Relaxed point defects in Sr2GeNbO6 (Fm-3m)

Each is one defect in a periodic cell, named by the atoms that it adds and removes. Nearby atoms may have rearranged, and its site needn't be the most stable one. Unless it was free, the lattice is the bulk crystal's, which may come from another functional.

One O vacancy (Ge8Nb8O47Sr16, net moment 6 μB), relaxed in r2SCAN:
79
Lattice="-7.7346 -7.9318 0 -7.7346 7.9318 0 7.7346 0 -7.9319" pbc="T T T"
O -7.674 0 -6.081
Sr -1.919 -5.996 -6.005
O -3.871 -3.954 -6.043
Sr 1.951 -1.967 -5.964
Sr -1.992 -1.929 -6.003
O -0.03 0 -6.035
Sr -1.992 1.929 -6.003
Sr 1.951 1.967 -5.964
O -3.871 3.954 -6.043
Sr -1.919 5.996 -6.005
O 0.002 -3.948 -5.888
Sr -5.773 -2.074 -5.872
Sr -5.773 2.074 -5.872
O 0.002 3.948 -5.888
O -3.897 0 -5.85
O 3.825 0 -5.839
O -3.873 -6.048 -3.953
O -5.84 -3.966 -3.966
Nb -3.832 -3.966 -3.966
O -1.88 -3.966 -3.966
Ge -0.005 -3.966 -3.966
O -7.732 -2.088 -3.989
O -3.873 -1.884 -3.979
O -9.706 0 -3.995
Nb -7.736 0 -3.981
O -5.783 0 -3.955
Ge -3.882 0 -3.963
Nb -0.001 0 -3.951
O 1.951 0 -3.977
Ge 3.853 0 -3.969
O -3.873 1.884 -3.979
O -7.732 2.088 -3.989
O -5.84 3.966 -3.966
Nb -3.832 3.966 -3.966
O -1.88 3.966 -3.966
Ge -0.005 3.966 -3.966
O -3.873 6.048 -3.953
O 0.002 -2.088 -3.943
O -1.971 0 -3.937
O 0.002 2.088 -3.943
Sr -5.773 -5.858 -2.06
O -11.632 0 -2.082
O -3.909 0 -2.093
Sr -5.773 5.858 -2.06
O -7.732 -3.948 -2.044
Sr -5.784 -1.967 -1.968
Sr -5.784 1.967 -1.968
O -7.732 3.948 -2.044
O -3.871 -3.978 -1.889
Sr -9.727 -1.929 -1.929
Sr -1.919 -1.936 -1.927
O -7.764 0 -1.897
O 0.06 0 -1.851
Sr -9.727 1.929 -1.929
Sr -1.919 1.936 -1.927
O -3.871 3.978 -1.889
O -7.659 -5.941 0
O -9.728 -3.977 0
Nb -7.733 -3.963 0
Ge -3.878 -3.96 0
O -5.754 -3.922 0
O -11.641 -2.076 0
O -3.889 -2.083 0
O -7.764 -1.95 0
Ge -14.863 0 0
Nb -11.847 0 0
O -9.646 0 0
Ge -7.791 0 0
O -5.909 0 0
Nb -3.851 0 0
O -1.985 0 0
O -7.764 1.95 0
O -11.641 2.076 0
O -3.889 2.083 0
O -5.754 3.922 0
O -9.728 3.977 0
Nb -7.733 3.963 0
Ge -3.878 3.96 0
O -7.659 5.941 0
